Relaxed structures from a DFT study of interstitial H near the interface of amorphous HfO2 on monolayer WSe2

They can include metastable forms and reference structures, such as a clean host or a free molecule. Learned potentials proposed many of the starting structures, and made any amorphous part.

A periodic cell (H9Hf50O104Se32W16, net moment 1 μB), relaxed in r2SCAN+rVV10:
211
Lattice="13.1978 0 0 0 11.4296 0 0 0 20.1295" pbc="T T T"
Se 6.97 3.519 1.543
Se 5.277 6.364 1.532
Se 2.013 0.653 1.629
Se 5.323 0.68 1.623
Se 8.645 0.659 1.572
Se 11.943 0.668 1.597
Se 0.379 3.513 1.585
Se 3.645 3.48 1.605
Se 10.316 3.518 1.556
Se 2.008 6.386 1.592
Se 8.641 6.423 1.552
Se 11.947 6.378 1.572
Se 0.371 9.245 1.588
Se 3.619 9.292 1.587
Se 7 9.271 1.593
Se 10.291 9.253 1.591
W 5.285 8.296 3.148
W 8.648 2.587 3.205
W 3.651 5.411 3.229
W 6.98 5.445 3.185
W 10.29 5.431 3.215
W 11.937 8.276 3.248
W 2.006 2.558 3.282
W 5.332 2.597 3.259
W 11.929 2.572 3.259
W 0.363 5.421 3.251
W 2.017 8.296 3.259
W 8.638 8.317 3.262
W 0.37 11.133 3.288
W 3.678 11.15 3.295
W 7.007 11.159 3.274
W 10.292 11.156 3.261
Se 5.324 6.408 4.816
Se 5.358 0.708 4.95
Se 8.654 0.715 4.912
Se 11.924 0.678 4.945
Se 0.358 3.535 4.937
Se 3.657 3.531 4.919
Se 10.269 3.544 4.896
Se 7.019 3.562 4.861
Se 2.009 6.377 4.898
Se 8.625 6.37 4.865
Se 11.914 6.373 4.92
Se 0.375 9.221 4.942
Se 3.704 9.218 4.914
Se 10.305 9.241 4.923
Se 2.02 0.655 4.962
Se 7.057 9.295 5.031
H 8.069 9.902 6.096
H 5.782 6.678 7.049
H 2.794 5.692 7.19
O 5.436 3.435 7.259
H 8.482 6.998 7.33
H 0.358 0.361 7.537
O 3.517 6.088 7.697
O 0.118 10.863 7.707
O 0.934 2.087 7.764
O 10.973 2.5 7.822
O 6.111 6.314 7.886
O 8.388 7.703 7.986
Hf 5.95 1.723 8.086
O 2.814 9.386 8.181
O 4.012 0.964 8.271
O 7.958 1.354 8.448
O 13.095 5.046 8.483
O 1.034 7.675 8.542
Hf 12.682 3.171 8.62
Hf 4.982 4.706 8.722
O 11.928 8.643 8.905
O 6.02 11.132 8.923
O 10.673 6.392 9.025
Hf 2.385 1.892 9.079
O 3.158 3.799 9.134
Hf 2.983 7.524 9.115
Hf 0.642 9.656 9.11
Hf 10.001 8.259 9.301
O 4.998 8.525 9.332
Hf 4.063 10.481 9.276
Hf 9.915 2.015 9.35
Hf 6.82 7.473 9.475
O 8.763 3.743 9.597
Hf 12.728 6.696 9.557
O 5.797 2.896 9.7
O 9.859 11.206 9.71
O 8.097 9.19 9.836
O 2.083 11.399 9.792
Hf 7.797 11.22 9.869
O 0.83 2.92 10.233
O 6.483 5.469 10.176
O 4.069 6.044 10.212
O 11.738 1.335 10.276
O 11.293 3.643 10.324
Hf 9.912 5.183 10.593
O 1.626 6.243 10.603
O 2.247 9.04 10.614
O 8.78 7.024 10.718
O 13.043 10.577 10.926
Hf 7.289 3.323 11.013
Hf 2.348 4.363 10.999
O 8.367 1.445 11.083
O 3.165 2.106 11.115
O 13.111 8.026 11.191
O 10.477 8.973 11.211
O 4.269 10.764 11.344
Hf 11.148 11.102 11.344
O 11.561 6.069 11.395
O 6.376 7.836 11.574
O 7.05 10.492 11.677
Hf 12.623 2.645 11.81
Hf 1.687 11.001 11.828
Hf 5.217 6.06 11.894
O 8.845 4.337 12.113
Hf 1.709 7.741 12.13
Hf 8.433 8.736 12.062
O 6.272 1.905 12.288
Hf 4.37 1.285 12.421
O 0.864 4.234 12.383
O 3.744 4.677 12.387
O 3.807 7.802 12.449
O 6.322 4.438 12.515
Hf 5.26 9.364 12.593
O 0.746 1.244 12.658
O 11.243 1.235 12.743
Hf 11.684 7.655 12.656
O 9.357 10.661 12.87
Hf 7.624 0.517 13.115
O 1.349 9.499 13.162
O 11.77 3.708 13.344
O 2.935 0.161 13.357
O 9.723 8.042 13.498
O 0.428 7.092 13.601
O 5.59 11.291 13.612
O 7.129 8.93 13.698
O 11.89 9.525 13.669
O 8.541 2.245 13.792
Hf 7.834 4.22 13.928
O 3.677 2.472 13.987
Hf 0.024 5.047 14.134
O 7.965 6.222 14.089
O 5.211 6.301 14.06
O 11.429 6.193 14.153
Hf 10.517 2.399 14.252
Hf 4.26 4.354 14.433
Hf 1.861 1.529 14.466
O 2.656 5.591 14.598
O 4.778 8.994 14.62
O 0.677 3.127 14.841
Hf 10.209 10.036 14.783
O 6.223 3.875 15.072
O 9.592 4.257 15.137
Hf 6.62 7.529 15.081
Hf 0.319 9.401 15.059
O 7.695 11.337 15.101
Hf 9.737 6.49 15.153
O 10.206 0.653 15.3
Hf 3.478 7.285 15.264
O 1.203 11.238 15.445
Hf 5.617 10.727 15.551
O 2.04 8.591 15.781
O 10.145 8.348 15.934
O 11.911 10.308 16.032
O 11.492 2.597 16.101
O 13.139 5.187 16.158
O 7.934 6.836 16.435
O 5.178 7.099 16.41
O 2.276 2.076 16.48
O 4.208 3.979 16.531
O 6.057 1.132 16.623
O 6.665 9.34 16.587
O 12.872 8.015 16.828
O 4 11.063 16.804
Hf 8.296 0.776 16.923
O 8.118 2.86 16.866
Hf 0.23 3.218 16.901
Hf 11.387 0.578 17.141
Hf 6.184 3.393 17.069
O 10.194 5.837 17.092
O 2.936 6.583 17.087
O 9.595 10.599 17.159
Hf 10.082 3.725 17.261
Hf 1.935 0.145 17.41
O 0.073 1.187 17.602
Hf 1.668 8.008 17.838
Hf 10.8 8.908 17.789
Hf 12.36 6.122 17.907
O 9.952 1.685 17.992
O 6.437 5.135 18.045
Hf 3.201 3.112 18.089
O 11.888 4.097 18.171
Hf 4.728 6.478 18.235
Hf 8.158 6.431 18.318
O 1.373 9.952 18.32
Hf 5.075 0.497 18.409
O 1.408 3.769 18.373
O 7.301 0.058 18.526
Hf 7.085 9.432 18.54
O 8.864 8.366 18.593
O 5.222 2.571 18.656
O 11.719 10.55 18.71
O 3.108 1.122 18.788
O 8.994 4.574 18.928
O 0.79 6.615 18.885
O 11.266 7.414 18.938
O 6.454 7.5 18.904
O 3.596 8.091 18.926
H 12.659 10.43 18.94
O 3.616 4.968 19.142
H 4.103 8.922 19.148
H 2.693 5.284 19.234
O 5.263 10.09 19.161
H 8.463 3.986 19.483

A periodic cell (H9Hf50O104Se32W16, charge -1), relaxed in r2SCAN+rVV10:
211
Lattice="13.1978 0 0 0 11.4296 0 0 0 20.1295" pbc="T T T"
Se 8.671 0.648 1.533
Se 6.989 3.497 1.526
Se 10.333 3.495 1.537
Se 5.301 6.365 1.548
Se 8.656 6.385 1.507
Se 10.325 9.232 1.544
Se 7.015 9.252 1.546
Se 2.031 0.637 1.612
Se 5.326 0.671 1.593
Se 11.969 0.652 1.575
Se 0.401 3.496 1.571
Se 3.664 3.474 1.594
Se 2.033 6.373 1.584
Se 11.97 6.351 1.55
Se 0.407 9.226 1.572
Se 3.661 9.265 1.602
W 5.35 2.58 3.24
W 8.665 2.558 3.188
W 11.947 2.553 3.24
W 0.386 5.404 3.236
W 3.668 5.397 3.228
W 7.01 5.42 3.168
W 10.298 5.413 3.189
W 5.342 8.297 3.195
W 8.659 8.274 3.191
W 11.957 8.255 3.216
W 7.021 11.148 3.216
W 10.308 11.133 3.221
W 2.026 2.54 3.268
W 2.043 8.275 3.256
W 0.391 11.116 3.27
W 3.691 11.137 3.281
Se 7.042 3.537 4.845
Se 5.353 6.37 4.815
Se 5.388 0.681 4.918
Se 8.664 0.67 4.883
Se 11.932 0.653 4.919
Se 0.375 3.517 4.921
Se 3.679 3.508 4.909
Se 10.282 3.526 4.875
Se 2.025 6.359 4.897
Se 8.645 6.368 4.852
Se 11.924 6.356 4.893
Se 0.383 9.201 4.924
Se 3.715 9.211 4.919
Se 7.011 9.225 4.864
Se 10.302 9.207 4.862
Se 2.034 0.64 4.951
H 5.787 6.675 7.017
O 5.446 3.435 7.26
H 2.647 5.576 7.388
H 9.598 9.734 7.456
H 0.324 0.339 7.559
O 3.44 6.042 7.688
O 0.061 10.844 7.713
O 0.924 2.075 7.768
O 10.963 2.481 7.849
O 5.997 6.335 7.897
H 10.048 10.18 7.873
Hf 5.95 1.726 8.103
O 8.365 7.647 8.099
O 2.789 9.401 8.159
O 4.005 0.965 8.252
O 7.956 1.364 8.463
O 13.103 5.029 8.475
O 1.045 7.657 8.544
Hf 12.678 3.158 8.634
Hf 4.963 4.71 8.717
O 11.931 8.59 8.878
O 10.688 6.337 9.043
O 6.012 11.149 8.951
Hf 2.383 1.883 9.078
O 3.142 3.796 9.132
Hf 3.006 7.54 9.089
Hf 0.616 9.627 9.108
Hf 9.935 8.204 9.233
O 4.968 8.554 9.324
Hf 4.057 10.47 9.273
Hf 9.919 2.039 9.401
Hf 6.911 7.455 9.406
O 8.751 3.758 9.62
Hf 12.717 6.688 9.552
O 5.768 2.881 9.715
O 9.854 11.305 9.79
O 2.073 11.399 9.782
O 8.136 9.253 9.94
Hf 7.782 11.25 9.909
O 0.831 2.929 10.24
O 6.473 5.44 10.165
O 4.052 6.048 10.208
O 11.778 1.349 10.299
O 11.284 3.642 10.341
Hf 9.912 5.193 10.601
O 1.61 6.235 10.621
O 2.248 9.039 10.601
O 8.776 7.017 10.746
O 13.052 10.573 10.924
Hf 7.255 3.373 11.015
Hf 2.345 4.37 10.996
O 8.31 1.484 11.116
O 3.154 2.1 11.113
O 13.111 8.038 11.175
O 10.482 8.985 11.204
O 11.572 6.067 11.414
O 4.237 10.776 11.352
Hf 11.159 11.095 11.364
O 6.379 7.86 11.582
O 7.003 10.536 11.704
Hf 12.627 2.647 11.817
Hf 1.699 11.004 11.815
Hf 5.222 6.103 11.865
O 8.839 4.331 12.13
Hf 1.706 7.741 12.114
Hf 8.429 8.764 12.051
O 6.247 1.969 12.347
Hf 4.361 1.297 12.427
O 0.866 4.234 12.394
O 3.754 4.686 12.374
O 3.801 7.813 12.448
O 6.319 4.493 12.533
Hf 11.671 7.68 12.626
Hf 5.26 9.379 12.584
O 0.742 1.243 12.657
O 11.242 1.238 12.762
O 9.339 10.688 12.873
Hf 7.6 0.552 13.126
O 1.352 9.506 13.155
O 11.754 3.721 13.344
O 2.927 0.175 13.366
O 9.73 8.079 13.509
O 0.423 7.106 13.594
O 11.893 9.563 13.647
O 5.571 11.317 13.624
O 7.129 8.961 13.709
O 8.54 2.259 13.829
Hf 7.84 4.238 13.929
O 3.657 2.492 13.985
Hf 0.003 5.062 14.12
O 7.974 6.244 14.087
O 11.42 6.219 14.149
O 5.212 6.33 14.054
Hf 10.514 2.404 14.257
Hf 4.274 4.374 14.401
Hf 1.85 1.543 14.457
O 2.671 5.603 14.588
O 4.773 9.012 14.617
O 0.659 3.136 14.837
Hf 10.213 10.04 14.757
Hf 0.32 9.414 15.042
O 6.224 3.889 15.073
Hf 6.62 7.547 15.067
O 7.676 11.359 15.115
O 9.593 4.279 15.151
Hf 9.737 6.515 15.152
Hf 3.481 7.3 15.247
O 10.188 0.655 15.316
O 1.194 11.25 15.443
Hf 5.61 10.738 15.551
O 2.038 8.606 15.773
O 10.13 8.374 15.94
O 11.902 10.315 16.026
O 11.486 2.602 16.103
O 13.128 5.2 16.148
O 7.925 6.848 16.433
O 5.175 7.118 16.402
O 2.264 2.089 16.475
O 4.205 3.991 16.522
O 6.042 1.153 16.629
O 6.662 9.352 16.587
O 12.872 8.023 16.818
O 3.991 11.076 16.804
Hf 8.292 0.79 16.927
O 8.112 2.872 16.875
Hf 0.222 3.231 16.892
Hf 11.378 0.585 17.144
Hf 6.174 3.4 17.062
O 10.187 5.862 17.101
O 2.932 6.596 17.074
O 9.587 10.622 17.211
Hf 10.077 3.741 17.256
Hf 1.927 0.159 17.403
O 0.066 1.2 17.602
Hf 1.665 8.019 17.824
Hf 10.787 8.925 17.792
Hf 12.355 6.141 17.897
O 9.953 1.707 17.997
O 6.429 5.144 18.044
Hf 3.195 3.129 18.075
O 11.883 4.115 18.164
Hf 4.721 6.489 18.22
Hf 8.148 6.439 18.312
O 1.369 9.963 18.316
Hf 5.066 0.511 18.408
O 1.402 3.787 18.363
O 7.284 0.072 18.529
Hf 7.078 9.444 18.535
O 8.855 8.371 18.601
O 5.209 2.587 18.657
O 11.739 10.554 18.706
O 3.096 1.138 18.783
O 8.986 4.58 18.922
O 0.789 6.627 18.876
O 11.273 7.436 18.94
O 6.442 7.51 18.896
O 3.589 8.099 18.922
H 12.687 10.424 18.904
O 3.608 4.983 19.137
H 4.097 8.93 19.139
H 2.685 5.3 19.221
O 5.251 10.098 19.151
H 8.449 3.987 19.464

A periodic cell (H9Hf50O104Se32W16, charge -1), relaxed in r2SCAN+rVV10:
211
Lattice="13.1978 0 0 0 11.4296 0 0 0 20.1295" pbc="T T T"
Se 5.33 0.699 1.384
Se 6.964 3.501 1.55
Se 10.332 3.492 1.539
Se 5.3 6.402 1.534
Se 8.658 6.395 1.488
Se 10.346 9.237 1.544
Se 2.062 0.617 1.648
Se 8.645 0.631 1.577
Se 11.976 0.663 1.562
Se 0.413 3.496 1.573
Se 3.695 3.472 1.625
Se 11.978 6.348 1.566
Se 2.042 6.369 1.591
Se 0.401 9.218 1.576
Se 3.65 9.32 1.639
Se 7.035 9.309 1.57
W 5.353 2.404 3.244
W 8.669 2.567 3.19
W 11.953 2.556 3.242
W 0.399 5.396 3.246
W 3.701 5.443 3.232
W 10.294 5.412 3.187
W 6.998 5.476 3.161
W 5.345 8.314 3.191
W 8.712 8.271 3.19
W 11.954 8.259 3.232
W 10.352 11.114 3.227
W 6.841 11.267 3.228
W 2.025 2.544 3.27
W 2.012 8.268 3.26
W 0.359 11.099 3.271
W 3.871 11.248 3.275
Se 7.017 3.539 4.817
Se 5.37 6.415 4.832
Se 8.646 6.372 4.846
Se 7.023 9.274 4.834
Se 2.072 0.62 4.918
Se 8.649 0.657 4.857
Se 11.938 0.667 4.935
Se 0.382 3.511 4.928
Se 3.706 3.504 4.88
Se 10.279 3.525 4.872
Se 11.924 6.348 4.894
Se 2.036 6.359 4.905
Se 0.381 9.2 4.932
Se 10.308 9.22 4.898
Se 3.72 9.262 4.896
Se 5.434 0.723 5.157
H 3.06 5.849 6.913
H 6.113 6.417 6.984
O 5.402 3.46 7.278
H 8.537 7.077 7.252
H 0.387 0.343 7.482
O 3.58 6.097 7.695
O 0.141 10.871 7.744
O 0.929 2.114 7.761
O 10.948 2.502 7.82
O 6.288 6.162 7.908
Hf 5.964 1.703 7.975
O 8.418 7.714 7.976
H 5.254 8.72 7.998
O 2.863 9.38 8.203
O 3.974 1.009 8.268
O 7.956 1.323 8.425
O 13.082 5.03 8.54
O 1.004 7.659 8.539
Hf 12.652 3.155 8.61
Hf 5.005 4.679 8.756
O 11.925 8.672 8.895
O 10.661 6.424 9.027
Hf 2.938 7.494 9.05
O 5.192 8.586 8.96
O 5.962 11.192 8.97
Hf 2.369 1.959 9.067
Hf 0.612 9.647 9.13
O 3.145 3.87 9.203
Hf 9.868 1.988 9.319
Hf 10.004 8.31 9.279
Hf 3.983 10.617 9.28
Hf 12.681 6.692 9.546
Hf 6.952 7.32 9.493
O 8.753 3.719 9.595
O 5.808 2.869 9.677
O 9.834 11.157 9.696
O 2.076 0.027 9.816
O 8.094 9.179 9.848
Hf 7.761 11.21 9.869
O 4.324 6.349 10.102
O 0.79 2.874 10.24
O 11.691 1.313 10.267
O 11.28 3.631 10.329
O 6.548 5.365 10.262
Hf 9.904 5.153 10.582
O 1.782 6.23 10.593
O 2.25 9.055 10.603
O 8.756 7.004 10.687
O 13.012 10.56 10.929
Hf 7.249 3.318 11.016
O 8.363 1.425 11.067
O 3.16 2.148 11.13
Hf 2.274 4.293 11.062
O 13.136 7.984 11.161
O 10.482 8.95 11.206
O 4.295 10.751 11.331
Hf 11.108 11.093 11.338
O 11.545 6.062 11.384
O 6.335 7.894 11.486
O 7.048 10.496 11.695
Hf 12.564 2.615 11.806
Hf 1.644 10.992 11.848
Hf 5.236 6.094 11.904
O 8.808 4.371 12.097
Hf 1.743 7.728 12.118
Hf 8.431 8.751 12.059
O 6.264 1.883 12.282
O 3.732 4.766 12.316
Hf 4.365 1.275 12.409
O 0.796 4.209 12.39
O 3.815 7.835 12.483
O 6.257 4.404 12.576
Hf 5.269 9.378 12.642
O 0.72 1.231 12.655
O 11.219 1.22 12.742
Hf 11.692 7.644 12.653
O 9.354 10.647 12.863
Hf 7.619 0.516 13.13
O 1.336 9.476 13.157
O 2.923 0.163 13.338
O 11.716 3.701 13.325
O 0.442 7.024 13.545
O 9.725 8.034 13.483
O 5.577 11.296 13.645
O 7.126 8.9 13.678
O 11.9 9.494 13.682
O 8.533 2.253 13.766
O 3.668 2.498 13.94
Hf 7.841 4.237 13.93
Hf 13.168 5.032 14.136
O 7.965 6.234 14.104
O 11.418 6.195 14.146
O 5.242 6.336 14.055
Hf 10.497 2.393 14.267
Hf 4.329 4.353 14.402
Hf 1.856 1.541 14.466
O 2.723 5.567 14.591
O 4.797 9.001 14.661
O 0.636 3.105 14.82
Hf 10.216 10.03 14.796
O 6.262 3.887 15.099
O 9.586 4.251 15.133
Hf 6.639 7.55 15.137
Hf 0.324 9.404 15.084
O 7.697 11.346 15.106
Hf 9.733 6.487 15.173
O 10.216 0.642 15.285
Hf 3.499 7.268 15.271
O 1.207 11.243 15.43
Hf 5.614 10.736 15.605
O 2.046 8.57 15.757
O 10.147 8.342 15.936
O 11.915 10.31 16.029
O 11.477 2.596 16.101
O 13.131 5.181 16.145
O 5.192 7.073 16.427
O 2.273 2.086 16.45
O 4.231 3.961 16.493
O 7.952 6.813 16.465
O 6.691 9.339 16.601
O 6.069 1.124 16.669
O 12.879 8.011 16.808
O 3.988 11.079 16.809
O 8.129 2.844 16.864
Hf 0.227 3.208 16.899
Hf 8.291 0.764 16.956
Hf 11.39 0.575 17.142
Hf 6.202 3.406 17.094
O 10.225 5.816 17.078
O 2.945 6.575 17.086
O 9.603 10.594 17.134
Hf 10.08 3.718 17.276
Hf 1.958 0.15 17.403
O 0.074 1.19 17.586
Hf 1.675 8.001 17.833
Hf 10.788 8.9 17.804
Hf 12.367 6.108 17.91
O 9.954 1.669 17.997
Hf 3.21 3.131 18.07
O 6.438 5.142 18.065
O 11.897 4.08 18.169
O 1.414 3.795 18.334
Hf 4.725 6.487 18.269
O 1.373 9.95 18.272
Hf 8.153 6.43 18.374
Hf 5.082 0.519 18.483
O 7.312 0.05 18.561
O 5.21 2.606 18.649
O 8.866 8.37 18.585
Hf 7.075 9.434 18.602
O 11.709 10.548 18.701
O 3.1 1.152 18.77
O 8.996 4.562 18.92
O 0.792 6.616 18.874
O 11.261 7.395 18.921
O 6.455 7.497 18.912
O 3.577 8.089 18.926
H 12.633 10.442 18.988
O 3.627 4.961 19.135
O 5.229 10.06 19.089
H 4.074 8.922 19.166
H 2.715 5.277 19.294
H 8.529 3.998 19.555

A periodic cell (H9Hf50O104Se32W16, charge +1), relaxed in HSE06+D3(BJ):
211
Lattice="13.1978 0 0 0 11.4296 0 0 0 20.1295" pbc="T T T"
Se 8.689 6.427 1.546
Se 2.061 0.686 1.623
Se 5.361 0.721 1.611
Se 8.703 0.698 1.555
Se 11.998 0.698 1.591
Se 0.431 3.55 1.593
Se 3.698 3.529 1.619
Se 7.019 3.547 1.554
Se 10.365 3.543 1.562
Se 2.068 6.415 1.619
Se 5.332 6.407 1.578
Se 12.011 6.398 1.595
Se 0.434 9.269 1.599
Se 3.692 9.308 1.616
Se 7.048 9.295 1.571
Se 10.358 9.279 1.575
W 5.381 2.626 3.248
W 8.694 2.607 3.198
W 11.98 2.599 3.246
W 3.708 5.447 3.246
W 7.033 5.463 3.185
W 10.339 5.454 3.204
W 5.374 8.342 3.201
W 8.694 8.33 3.206
W 11.984 8.307 3.24
W 7.052 11.196 3.221
W 10.339 11.181 3.231
W 2.056 2.588 3.269
W 0.421 5.447 3.259
W 2.076 8.327 3.263
W 0.422 11.165 3.271
W 3.722 11.187 3.275
Se 7.067 3.578 4.848
Se 5.391 6.43 4.826
Se 8.681 6.411 4.832
Se 2.066 0.688 4.932
Se 5.416 0.724 4.905
Se 8.695 0.718 4.872
Se 11.966 0.7 4.906
Se 3.706 3.548 4.895
Se 0.409 3.554 4.917
Se 10.317 3.567 4.87
Se 2.057 6.414 4.893
Se 11.958 6.403 4.898
Se 0.419 9.257 4.918
Se 3.748 9.268 4.895
Se 7.037 9.277 4.855
Se 10.328 9.27 4.883
H 3.144 5.638 6.835
H 6.124 6.389 7.01
O 5.368 3.357 7.278
H 8.612 7.011 7.289
H 0.253 0.265 7.596
O 3.579 5.903 7.652
O 0.873 2.073 7.798
O 10.959 2.571 7.835
O 0.012 10.779 7.785
O 6.294 6.107 7.918
O 3.325 9.16 7.947
O 8.457 7.666 7.981
Hf 5.898 1.639 8.062
O 3.948 0.908 8.244
H 5.263 8.574 8.176
O 7.916 1.206 8.353
O 13.163 5.058 8.409
O 0.987 7.732 8.456
Hf 12.655 3.211 8.647
Hf 4.992 4.621 8.754
Hf 2.9 7.446 8.895
O 11.874 8.607 8.875
O 10.664 6.34 8.998
O 5.926 11.133 9.026
Hf 2.339 1.858 9.062
O 5.359 8.471 9.132
Hf 9.778 1.866 9.182
O 3.207 3.691 9.314
Hf 10.003 8.231 9.333
Hf 0.456 9.63 9.269
Hf 3.962 10.466 9.274
Hf 12.712 6.658 9.498
Hf 7.023 7.252 9.515
O 8.855 3.643 9.637
O 5.851 2.808 9.687
O 9.822 11.126 9.671
O 2.006 11.288 9.664
O 8.116 9.111 9.878
Hf 7.745 11.12 9.876
O 4.083 6.138 10.115
O 6.475 5.328 10.238
O 11.495 1.465 10.328
O 0.843 2.871 10.269
O 2.409 8.95 10.331
O 11.572 3.887 10.399
Hf 9.995 5.129 10.598
O 1.553 6.25 10.554
O 8.809 6.957 10.728
O 8.349 1.367 11.017
Hf 7.3 3.28 11.043
Hf 2.236 4.429 11.003
O 13.163 8.187 11.041
O 12.998 10.772 10.954
O 3.036 1.653 11.121
O 10.471 8.993 11.228
O 11.563 6.246 11.337
O 4.29 10.644 11.356
Hf 11.058 11.17 11.387
O 6.35 7.793 11.516
O 7.089 10.44 11.715
Hf 12.572 2.722 11.849
Hf 1.702 11.335 11.776
Hf 5.176 6.04 11.866
Hf 1.753 7.857 11.988
O 8.84 4.345 12.089
Hf 8.453 8.728 12.102
O 6.308 1.867 12.286
O 3.702 4.676 12.32
Hf 4.428 1.198 12.446
O 0.827 4.258 12.414
O 3.79 7.796 12.437
O 6.285 4.401 12.563
Hf 11.728 7.734 12.641
Hf 5.271 9.309 12.616
O 0.75 1.371 12.746
O 11.272 1.273 12.794
O 9.378 10.675 12.895
O 1.427 9.65 12.968
Hf 7.654 0.5 13.141
O 2.948 0.22 13.393
O 11.773 3.753 13.405
O 0.503 7.107 13.423
O 9.781 8.098 13.537
O 11.945 9.61 13.57
O 5.601 11.256 13.612
O 7.119 8.871 13.694
O 8.552 2.255 13.757
O 3.767 2.516 13.93
Hf 7.865 4.251 13.924
O 5.224 6.321 14.005
O 8.02 6.242 14.104
O 11.488 6.276 14.146
Hf 0.044 5.114 14.192
Hf 10.518 2.418 14.297
Hf 4.353 4.384 14.426
Hf 1.952 1.675 14.496
O 2.712 5.568 14.614
O 4.746 8.99 14.635
Hf 0.471 9.669 14.813
Hf 10.3 10.028 14.832
O 0.718 3.22 14.901
O 6.293 3.934 15.115
O 9.607 4.254 15.132
Hf 6.626 7.509 15.113
O 7.681 11.318 15.108
Hf 9.787 6.497 15.19
O 10.182 0.662 15.317
Hf 3.425 7.296 15.254
O 1.336 11.352 15.414
Hf 5.618 10.721 15.576
O 1.835 8.518 15.706
O 12.063 10.397 15.889
O 10.254 8.332 15.974
O 11.501 2.586 16.124
O 13.082 5.231 16.23
O 7.969 6.868 16.449
O 5.141 7.021 16.367
O 2.343 2.108 16.489
O 4.262 3.979 16.521
O 6.083 1.114 16.645
O 6.621 9.309 16.596
O 4.021 11.071 16.828
Hf 8.346 0.733 16.923
O 8.151 2.809 16.875
Hf 0.217 3.255 16.944
Hf 11.43 0.537 17.139
Hf 6.231 3.404 17.092
O 10.169 5.784 17.109
O 2.888 6.661 17.081
O 9.714 10.545 17.092
O 12.697 7.958 17.194
Hf 10.082 3.683 17.306
Hf 1.973 0.182 17.43
O 0.113 1.193 17.582
Hf 1.555 7.998 17.859
Hf 10.811 8.802 17.893
O 9.983 1.625 17.997
O 6.463 5.149 18.04
Hf 3.237 3.141 18.092
Hf 12.321 6.083 18.107
O 11.875 4.03 18.23
Hf 4.708 6.506 18.228
Hf 8.182 6.424 18.338
O 1.385 9.964 18.278
Hf 5.106 0.514 18.426
O 1.433 3.766 18.387
O 7.352 0 18.51
O 8.816 8.384 18.615
Hf 7.03 9.401 18.571
O 5.247 2.586 18.661
O 11.8 10.476 18.66
O 3.14 1.15 18.793
H 12.755 10.349 18.816
O 8.978 4.542 18.949
O 6.429 7.472 18.913
O 3.561 8.09 18.931
O 0.805 6.587 18.992
O 3.62 4.999 19.134
O 11.049 7.241 19.081
H 4.032 8.915 19.185
O 5.25 10.12 19.192
H 2.701 5.306 19.251
H 8.459 3.983 19.535
